Relaxed crystal structures

NiAuTe (I4/mmm), relaxed in r2SCAN+rVV10:
{"group": "I4/mmm", "cell": {"a": 4.514, "c": 11.179}, "sites": [["Ni", "4e", 0, 0, 0.1353], ["Au", "4c", 0, 0.5, 0], ["Te", "4d", 0, 0.5, 0.25]]}

NiAuTe (P4/nmm), relaxed in r2SCAN+rVV10:
{"group": "P4/nmm", "origin": 1, "cell": {"a": 3.78, "c": 8.682}, "sites": [["Ni", "2a", 0, 0, 0], ["Au", "2b", 0, 0, 0.5], ["Te", "2c", 0, 0.5, 0.1904]]}

NiAuTe (P21/m), relaxed in r2SCAN+rVV10:
{"group": "P2_1/m", "cell": {"a": 6.632, "b": 3.862, "c": 55.88, "beta": 94.37}, "sites": [["Au", "2e", 0.1541, 0.25, 0.0057], ["Au", "2e", 0.4637, 0.75, 0.0179], ["Au", "2e", 0.7722, 0.25, 0.0306], ["Au", "2e", 0.0805, 0.75, 0.0421], ["Au", "2e", 0.3886, 0.25, 0.0537], ["Au", "2e", 0.6968, 0.75, 0.0667], ["Au", "2e", 1.005, 0.25, 0.0784], ["Au", "2e", 0.3171, 0.75, 0.0896], ["Au", "2e", 0.6308, 0.25, 0.1029], ["Au", "2e", 0.9272, 0.75, 0.1163], ["Au", "2e", 0.2265, 0.25, 0.1242], ["Au", "2e", 0.5388, 0.75, 0.1373], ["Te", "2e", 0.368, 0.25, 0.1721], ["Te", "2e", -0.109, 0.75, 0.1693], ["Ni", "2e", 0.0449, 0.25, 0.1909], ["Ni", "2e", 0.5638, 0.75, 0.1892], ["Ni", "2e", 0.4017, 0.25, 0.2163], ["Ni", "2e", -0.0915, 0.75, 0.2153], ["Te", "2e", 0.0804, 0.25, 0.2358], ["Te", "2e", 0.5856, 0.75, 0.2345], ["Te", "2e", 0.7841, 0.25, 0.2898], ["Te", "2e", 0.2849, 0.75, 0.2898], ["Ni", "2e", 0.4625, 0.25, 0.3095], ["Ni", "2e", -0.0372, 0.75, 0.3094], ["Ni", "2e", 0.8135, 0.25, 0.3347], ["Ni", "2e", 0.3137, 0.75, 0.3347], ["Te", "2e", 0.4917, 0.25, 0.3545], ["Te", "2e", -0.0083, 0.75, 0.3544], ["Te", "2e", 0.1926, 0.25, 0.4084], ["Te", "2e", 0.6926, 0.75, 0.4084], ["Ni", "2e", 0.8707, 0.25, 0.4281], ["Ni", "2e", 0.3707, 0.75, 0.4281], ["Ni", "2e", 0.2216, 0.25, 0.4534], ["Ni", "2e", 0.7215, 0.75, 0.4533], ["Te", "2e", 0.8996, 0.25, 0.473], ["Te", "2e", 0.3996, 0.75, 0.4731]]}

NiAuTe (Cc), relaxed in r2SCAN+rVV10:
{"group": "Cc", "cell": {"a": 6.346, "b": 119.144, "c": 3.651, "beta": 75.5}, "sites": [["Au", "4a", 0.6664, 0.0094, 0.9309], ["Au", "4a", 0.0001, 0.0094, 0.2641], ["Au", "4a", 0.3332, 0.0095, 0.5974], ["Au", "4a", 0.67, 0.0284, 0.43], ["Au", "4a", 0.0028, 0.0283, 0.7641], ["Au", "4a", 0.3385, 0.0284, 0.0953], ["Au", "4a", 0.6792, 0.0475, 0.9261], ["Au", "4a", 0.0116, 0.047, 0.2625], ["Au", "4a", 0.3453, 0.0475, 0.5919], ["Au", "4a", 0.6909, 0.0735, 0.4223], ["Au", "4a", -0.0032, 0.065, 0.7769], ["Au", "4a", 0.393, 0.0655, 0.0608], ["Ni", "4a", 0.2387, 0.0996, 0.6864], ["Ni", "4a", 0.8769, 0.0878, 0.8396], ["Ni", "4a", 0.8625, 0.1093, 0.8375], ["Te", "4a", 0.6479, 0.0983, 0.4432], ["Te", "4a", 0.1713, 0.085, 1.2076], ["Te", "4a", 0.1541, 0.114, 1.242], ["Ni", "4a", 0.7351, 0.142, 1.1932], ["Ni", "4a", 0.3617, 0.1316, 0.3271], ["Ni", "4a", 0.364, 0.1528, 0.3246], ["Te", "4a", 0.1459, 0.1422, 0.9191], ["Te", "4a", 0.6568, 0.1272, 0.7413], ["Te", "4a", 0.6608, 0.1568, 0.737], ["Ni", "4a", 0.236, 0.1853, 0.6917], ["Ni", "4a", 0.8636, 0.1747, 0.8235], ["Ni", "4a", 0.8634, 0.1959, 0.8238], ["Te", "4a", 0.6467, 0.1853, 0.4174], ["Te", "4a", 0.1604, 0.1706, 1.2363], ["Te", "4a", 0.16, 0.2, 1.2367], ["Ni", "4a", 0.7357, 0.2284, 1.1919], ["Ni", "4a", 0.3634, 0.2178, 0.324], ["Ni", "4a", 0.3632, 0.239, 0.3241], ["Te", "4a", 0.1463, 0.2284, 0.9178], ["Te", "4a", 0.6599, 0.2137, 0.7368], ["Te", "4a", 0.6598, 0.2431, 0.737]]}

NiAuTe (Cm), relaxed in r2SCAN+rVV10:
{"group": "Cm", "cell": {"a": 12.503, "b": 3.942, "c": 56.706, "beta": 89.87}, "sites": [["Ni", "2a", 0, 0, 0], ["Te", "2a", 0.1933, 0, 0.0157], ["Ni", "2a", 0.8277, 0, 0.0241], ["Te", "2a", 0.467, 0, 0.0277], ["Ni", "2a", 0.6545, 0, 0.0485], ["Te", "2a", 0.8406, 0, 0.0701], ["Ni", "2a", 0.48, 0, 0.0749], ["Te", "2a", 0.1164, 0, 0.0781], ["Ni", "2a", 0.3027, 0, 0.0997], ["Te", "2a", 0.4901, 0, 0.1212], ["Ni", "2a", 0.1273, 0, 0.1253], ["Te", "2a", 0.765, 0, 0.1296], ["Ni", "2a", 0.9523, 0, 0.1511], ["Te", "2a", 0.1399, 0, 0.1723], ["Ni", "2a", 0.7771, 0, 0.1766], ["Te", "2a", 0.4146, 0, 0.1809], ["Ni", "2a", 0.6017, 0, 0.2022], ["Te", "2a", 0.7888, 0, 0.2236], ["Ni", "2a", 0.4264, 0, 0.2278], ["Te", "2a", 0.0639, 0, 0.2322], ["Ni", "2a", 0.2512, 0, 0.2535], ["Te", "2a", 0.4385, 0, 0.2748], ["Ni", "2a", 0.0759, 0, 0.2791], ["Te", "2a", 0.7135, 0, 0.2834], ["Ni", "2a", 0.9006, 0, 0.3048], ["Te", "2a", 0.0879, 0, 0.3261], ["Ni", "2a", 0.7254, 0, 0.3304], ["Te", "2a", 0.3631, 0, 0.3346], ["Ni", "2a", 0.5502, 0, 0.356], ["Te", "2a", 0.7373, 0, 0.3773], ["Ni", "2a", 0.375, 0, 0.3816], ["Te", "2a", 1.0123, 0, 0.3859], ["Ni", "2a", 0.1997, 0, 0.4072], ["Te", "2a", 0.3868, 0, 0.4285], ["Ni", "2a", 1.0243, 0, 0.4329], ["Te", "2a", 0.6618, 0, 0.4371], ["Ni", "2a", 0.8489, 0, 0.4585], ["Te", "2a", 1.036, 0, 0.4798], ["Ni", "2a", 0.6733, 0, 0.484], ["Te", "2a", 0.3107, 0, 0.4884], ["Ni", "2a", 0.4982, 0, 0.5097], ["Te", "2a", 0.6855, 0, 0.5312], ["Ni", "2a", 0.3233, 0, 0.5356], ["Te", "2a", 0.9601, 0, 0.5395], ["Ni", "2a", 0.1475, 0, 0.5611], ["Te", "2a", 0.3351, 0, 0.5827], ["Ni", "2a", 0.9712, 0, 0.5862], ["Te", "2a", 0.6078, 0, 0.5904], ["Ni", "2a", 0.7984, 0, 0.6127], ["Te", "2a", 0.979, 0, 0.6357], ["Ni", "2a", 0.6101, 0, 0.6358], ["Te", "2a", 0.2414, 0, 0.6417], ["Au", "2a", -0.0351, 0, 0.6845], ["Au", "2a", 0.3001, 0, 0.6868], ["Au", "2a", 0.6274, 0, 0.6833], ["Au", "2a", 0.1277, 0, 0.7216], ["Au", "2a", 0.4633, 0, 0.722], ["Au", "2a", 0.7947, 0, 0.7225], ["Au", "2a", -0.0384, 0, 0.759], ["Au", "2a", 0.2942, 0, 0.759], ["Au", "2a", 0.6276, 0, 0.7589], ["Au", "2a", 0.1276, 0, 0.7959], ["Au", "2a", 0.4611, 0, 0.7958], ["Au", "2a", 0.7942, 0, 0.7957], ["Au", "2a", -0.039, 0, 0.8327], ["Au", "2a", 0.2941, 0, 0.8326], ["Au", "2a", 0.6278, 0, 0.8328], ["Au", "2a", 0.1288, 0, 0.8698], ["Au", "2a", 0.4606, 0, 0.8692], ["Au", "2a", 0.7935, 0, 0.8697], ["Au", "2a", -0.0404, 0, 0.9051], ["Au", "2a", 0.2931, 0, 0.9074], ["Au", "2a", 0.6302, 0, 0.9067], ["Au", "2a", 0.1305, 0, 0.9435], ["Au", "2a", 0.4597, 0, 0.9401], ["Au", "2a", 0.7933, 0, 0.9486], ["Au", "2a", 0.3551, 0, 0.9816], ["Au", "2a", 0.5978, 0, 0.9774]]}

NiAuTe (Cm), relaxed in r2SCAN+rVV10:
{"group": "Cm", "cell": {"a": 6.467, "b": 124.705, "c": 3.599, "beta": 112.95}, "sites": [["Au", "2a", 0.6, 0, 0.638], ["Au", "2a", 0.1422, 0, 0.0914], ["Au", "4b", 0.8925, 0.012, 0.384], ["Au", "4b", 0.3946, 0.0153, 0.9518], ["Au", "4b", 0.6987, 0.026, 0.7205], ["Au", "4b", 0.1576, 0.0285, 0.2852], ["Au", "4b", 0.9454, 0.0427, 0.6269], ["Au", "4b", 0.4746, 0.0389, 1.0442], ["Au", "4b", 0.7163, 0.0562, 0.962], ["Au", "4b", 0.264, 0.0525, 0.3758], ["Au", "4b", 1.0471, 0.0659, 0.698], ["Au", "4b", 0.4951, 0.0703, 1.2838], ["Au", "4b", 0.8094, 0.0788, 1.015], ["Ni", "4b", 0.329, 0.1034, 0.8464], ["Ni", "4b", 0.9662, 0.0928, 0.6155], ["Ni", "4b", 0.9573, 0.1135, 0.6039], ["Te", "4b", 0.7394, 0.1026, 0.9811], ["Te", "4b", 0.2661, 0.0888, 0.2954], ["Te", "4b", 0.2496, 0.1175, 0.3136], ["Ni", "4b", 0.8256, 0.1451, 0.8475], ["Ni", "4b", 0.4549, 0.1347, 0.5972], ["Ni", "4b", 0.4555, 0.1555, 0.5961], ["Te", "4b", 0.2367, 0.1451, 0.9618], ["Te", "4b", 0.749, 0.1306, 0.3114], ["Te", "4b", 0.7505, 0.1594, 0.3107], ["Ni", "4b", 0.3256, 0.187, 0.8472], ["Ni", "4b", 0.9552, 0.1766, 0.5953], ["Ni", "4b", 0.955, 0.1974, 0.5951], ["Te", "4b", 0.7365, 0.187, 0.9606], ["Te", "4b", 0.2502, 0.1727, 0.3102], ["Te", "4b", 0.2501, 0.2014, 0.31], ["Ni", "4b", 0.8255, 0.229, 0.8472], ["Ni", "4b", 0.455, 0.2186, 0.5953], ["Ni", "4b", 0.455, 0.2394, 0.5952], ["Te", "4b", 0.2364, 0.229, 0.9605], ["Te", "4b", 0.75, 0.2146, 0.3101], ["Te", "4b", 0.7501, 0.2434, 0.31]]}

NiAuTe (Pnma), relaxed in r2SCAN+rVV10:
{"group": "Pnma", "cell": {"a": 9.694, "b": 4.161, "c": 5.47}, "sites": [["Au", "4c", 0.0327, 0.25, 0.6542], ["Ni", "4c", 0.0988, 0.25, 0.1517], ["Te", "4c", 0.819, 0.25, 0.0789]]}

NiAuTe (P1), relaxed in r2SCAN+rVV10:
{"group": "P1", "cell": {"a": 6.191, "b": 6.077, "c": 39.871, "alpha": 91.41, "beta": 92.66, "gamma": 116.21}, "sites": [["Te", "1a", 0.68, 0.021, 0.0086], ["Te", "1a", 0.0343, 0.6481, 0.0053], ["Ni", "1a", 0.3317, 0.0646, 0.0293], ["Ni", "1a", 0.0922, 0.3093, 0.0305], ["Ni", "1a", 0.9006, 0.8705, 0.0493], ["Te", "1a", 0.5196, 0.491, 0.0579], ["Te", "1a", 0.9244, 0.2301, 0.0896], ["Te", "1a", 0.2619, 0.889, 0.0887], ["Ni", "1a", 0.5821, 0.2984, 0.1121], ["Ni", "1a", 0.3369, 0.5462, 0.1123], ["Ni", "1a", 0.151, 0.1106, 0.1342], ["Te", "1a", 0.7671, 0.7261, 0.1434], ["Te", "1a", 0.1698, 0.4689, 0.1728], ["Te", "1a", 0.512, 0.1255, 0.1725], ["Ni", "1a", 0.8294, 0.5352, 0.1968], ["Ni", "1a", 0.5825, 0.7818, 0.1969], ["Ni", "1a", 0.3959, 0.3465, 0.2178], ["Te", "1a", 1.0143, 0.9652, 0.2279], ["Te", "1a", 0.4161, 0.7058, 0.2569], ["Te", "1a", 0.7573, 0.3622, 0.2567], ["Ni", "1a", 1.0764, 0.7727, 0.2811], ["Ni", "1a", 0.8291, 1.0197, 0.2812], ["Ni", "1a", 0.6419, 0.5837, 0.3019], ["Te", "1a", 0.2611, 0.2026, 0.3122], ["Te", "1a", 0.6622, 0.942, 0.3411], ["Te", "1a", 1.0034, 0.5991, 0.3409], ["Ni", "1a", 0.3226, 1.0091, 0.3653], ["Ni", "1a", 1.075, 0.2564, 0.3655], ["Ni", "1a", 0.8884, 0.8209, 0.3861], ["Te", "1a", 0.5071, 0.4391, 0.3964], ["Te", "1a", 0.9073, 0.1778, 0.4254], ["Te", "1a", 0.2481, 0.8352, 0.4252], ["Ni", "1a", 0.5674, 0.2453, 0.4494], ["Ni", "1a", 0.3201, 0.4925, 0.4495], ["Ni", "1a", 1.1344, 1.058, 0.4704], ["Te", "1a", 0.7524, 0.6755, 0.4805], ["Te", "1a", 1.1522, 0.4135, 0.5097], ["Te", "1a", 0.4945, 1.0724, 0.5095], ["Ni", "1a", 0.8127, 0.4809, 0.5337], ["Ni", "1a", 0.5648, 0.729, 0.5337], ["Ni", "1a", 0.3822, 0.2977, 0.5547], ["Te", "1a", 0.9972, 0.9085, 0.5635], ["Te", "1a", 0.3941, 0.6526, 0.5944], ["Te", "1a", 0.7349, 0.3052, 0.5948], ["Ni", "1a", 1.046, 0.7082, 0.6169], ["Ni", "1a", 0.8086, 0.9588, 0.6148], ["Ni", "1a", 0.6135, 0.5272, 0.6375], ["Te", "1a", 1.2231, 1.1325, 0.6454], ["Au", "1a", 0.3684, -0.0565, 0.696], ["Au", "1a", 0.8102, -0.0438, 0.6803], ["Au", "1a", 0.4012, 0.4996, 0.6946], ["Au", "1a", -0.0779, 0.4966, 0.6789], ["Au", "1a", 0.1452, 0.6036, 0.7452], ["Au", "1a", 0.6546, 0.3502, 0.741], ["Au", "1a", 0.6541, 0.856, 0.7457], ["Au", "1a", 1.1459, 1.1209, 0.7419], ["Au", "1a", 0.4197, 0.0074, 0.7947], ["Au", "1a", 0.9214, 0.2513, 0.7948], ["Au", "1a", 0.4251, 0.4996, 0.7958], ["Au", "1a", -0.0777, 0.7493, 0.7948], ["Au", "1a", 0.1966, 0.6492, 0.8467], ["Au", "1a", 0.6975, 0.3923, 0.8464], ["Au", "1a", 0.6945, 0.9005, 0.8463], ["Au", "1a", 1.1943, 1.1433, 0.8461], ["Au", "1a", 0.4643, 0.0553, 0.9001], ["Au", "1a", 0.9701, 0.2836, 0.8978], ["Au", "1a", 0.4693, 0.5366, 0.8959], ["Au", "1a", -0.0271, 0.7923, 0.8974], ["Au", "1a", 0.2561, 0.2369, 0.9722], ["Au", "1a", 0.7156, 0.4394, 0.9493], ["Au", "1a", 0.249, 0.6638, 0.9459], ["Au", "1a", 0.7649, 0.944, 0.9462]]}

NiAuTe (C2/m), relaxed in r2SCAN+rVV10:
{"group": "C2/m", "cell": {"a": 12.599, "b": 3.967, "c": 26.716, "beta": 100.39}, "sites": [["Ni", "4i", 0.0025, 0, 0.2295], ["Ni", "4i", 0.1666, 0, 0.1813], ["Ni", "4i", 0.1958, 0, 0.5558], ["Ni", "4i", 0.1979, 0, 0.8157], ["Ni", "4i", 0.3922, 0, 0.3392], ["Ni", "4i", 0.4001, 0, 0.6085], ["Au", "4i", 0.0378, 0, 0.8736], ["Au", "4i", 0.0959, 0, 0.039], ["Au", "4i", 0.2339, 0, 0.9612], ["Au", "4i", 0.298, 0, 0.1154], ["Au", "4i", 0.378, 0, 0.8854], ["Au", "4i", 0.4317, 0, 0.0403], ["Te", "4i", 0.0281, 0, 0.329], ["Te", "4i", 0.1707, 0, 0.4551], ["Te", "4i", 0.233, 0, 0.6545], ["Te", "4i", 0.3669, 0, 0.769], ["Te", "4i", 0.3698, 0, 0.2372], ["Te", "4i", 0.431, 0, 0.438]]}

NiAuTe (C2/m), no spin, relaxed in r2SCAN+rVV10:
{"group": "C2/m", "cell": {"a": 12.576, "b": 3.977, "c": 51.951, "beta": 93.83}, "sites": [["Au", "4i", 0.0893, 0, 0.0201], ["Au", "4i", 0.4226, 0, 0.0198], ["Au", "4i", 0.7558, 0, 0.0199], ["Au", "4i", 0.2681, 0, 0.0598], ["Au", "4i", 0.601, 0, 0.0598], ["Au", "4i", 0.9338, 0, 0.0595], ["Au", "4i", 0.1101, 0, 0.0992], ["Au", "4i", 0.4462, 0, 0.1], ["Au", "4i", 0.7817, 0, 0.0994], ["Au", "4i", 0.2953, 0, 0.1381], ["Au", "4i", 0.6197, 0, 0.1375], ["Au", "4i", 0.9571, 0, 0.1437], ["Ni", "4i", 0.1477, 0, 0.1713], ["Ni", "4i", 0.7828, 0, 0.1729], ["Ni", "4i", 0.9721, 0, 0.1958], ["Ni", "4i", 0.3365, 0, 0.2514], ["Ni", "4i", 0.5298, 0, 0.2775], ["Ni", "4i", 0.7129, 0, 0.3063], ["Ni", "4i", 0.8957, 0, 0.3347], ["Ni", "4i", 0.0779, 0, 0.3622], ["Ni", "4i", 0.2603, 0, 0.3895], ["Ni", "4i", 0.4424, 0, 0.4181], ["Ni", "4i", 0.6258, 0, 0.4463], ["Ni", "4i", 0.8178, 0, 0.4719], ["Te", "4i", 0.6026, 0, 0.1967], ["Te", "4i", 0.3371, 0, 0.1999], ["Te", "4i", 0.974, 0, 0.2463], ["Te", "4i", 0.7097, 0, 0.2561], ["Te", "4i", 0.3479, 0, 0.3021], ["Te", "4i", 0.0748, 0, 0.3108], ["Te", "4i", 0.7135, 0, 0.3573], ["Te", "4i", 0.4421, 0, 0.3668], ["Te", "4i", 0.0804, 0, 0.4133], ["Te", "4i", 0.8071, 0, 0.4216], ["Te", "4i", 0.4467, 0, 0.4682], ["Te", "4i", 0.1809, 0, 0.4776]]}

NiAuTe (C2/m), relaxed in r2SCAN:
{"group": "C2/m", "cell": {"a": 12.69, "b": 3.976, "c": 26.886, "beta": 100.26}, "sites": [["Ni", "4i", 0.0021, 0, 0.2297], ["Ni", "4i", 0.1659, 0, 0.1811], ["Ni", "4i", 0.1964, 0, 0.556], ["Ni", "4i", 0.1984, 0, 0.8154], ["Ni", "4i", 0.3916, 0, 0.3395], ["Ni", "4i", 0.4007, 0, 0.6085], ["Au", "4i", 0.0377, 0, 0.8731], ["Au", "4i", 0.0958, 0, 0.0388], ["Au", "4i", 0.2339, 0, 0.9612], ["Au", "4i", 0.2978, 0, 0.1155], ["Au", "4i", 0.3775, 0, 0.8856], ["Au", "4i", 0.432, 0, 0.0407], ["Te", "4i", 0.0268, 0, 0.329], ["Te", "4i", 0.1708, 0, 0.4552], ["Te", "4i", 0.2332, 0, 0.6541], ["Te", "4i", 0.3671, 0, 0.7691], ["Te", "4i", 0.3697, 0, 0.2371], ["Te", "4i", 0.4299, 0, 0.4376]]}
